Trigonal RbBe4P3 from first principles

This crystal was built from RbZn4P3 (R-3m; itself a constructed crystal) by replacing Zn by Be.

How was it computed?
Structure relaxed by r2SCAN in the program VASP. Also run on that structure: the hybrid HSE06 (VASP). Relaxed separately: PBEsol (VASP) and the machine-learned potential MACE-MPA-0.

Computing times, on virtual CPUs of a shared Intel Xeon server
Method | k-points | One run
r2SCAN (VASP) | 7×7×7 | 5.1 min on 1 CPU
PBEsol (VASP) | 7×7×7 | 50 s on 1 CPU
HSE06 (VASP) | 8×8×8 | 11 min on 16 CPUs
MACE-MPA-0 | n/a | under 1 s on 1 CPU
One run is the wall time to compute the 8-atom cell from scratch, at fixed geometry with those k-points, plus any analysis of its bands, orbitals and charges, which differs between methods. HSE06 (VASP) takes its exact exchange from every second k-point along each axis.

The formation energy's elemental references include orthorhombic P.

Where are the atoms?
Trigonal, R-3m (No. 166, hexagonal axes), with a = 3.673 Å, c = 33.346 Å
P 3b (0, 0, 1/2), 6c (0, 0, 0.2561)
Be 6c (0, 0, 0.1938), 6c (0, 0, 0.4248)
Rb 3a (0, 0, 0)

Be has 4 P at 2.08 to 2.51 Å.

What does the calculation predict?
Property | r2SCAN | HSE06 | PBEsol | MACE-MPA-0
Band gap (eV) | 0.97 | 1.37 | 0.46 | n/a
Formation energy (eV/atom) | −0.394 | n/a | −0.314 | −0.330
Volume per atom (Å³) | 16.24 | n/a | 15.83 | 16.12
Bulk modulus (GPa) | n/a | n/a | n/a | 69
Harmonic-mean electron mass (m_e) | 0.343 | n/a | 0.343 | n/a
Harmonic-mean hole mass (m_e) | 0.42 | n/a | 0.40 | n/a

In r2SCAN the gap is indirect; the valence edge is mainly P p; the conduction edge is mainly Be s and Be p.

What is known of its stability?
At 0 K, MACE-MPA-0 finds no imaginary vibration in a supercell of 32 atoms.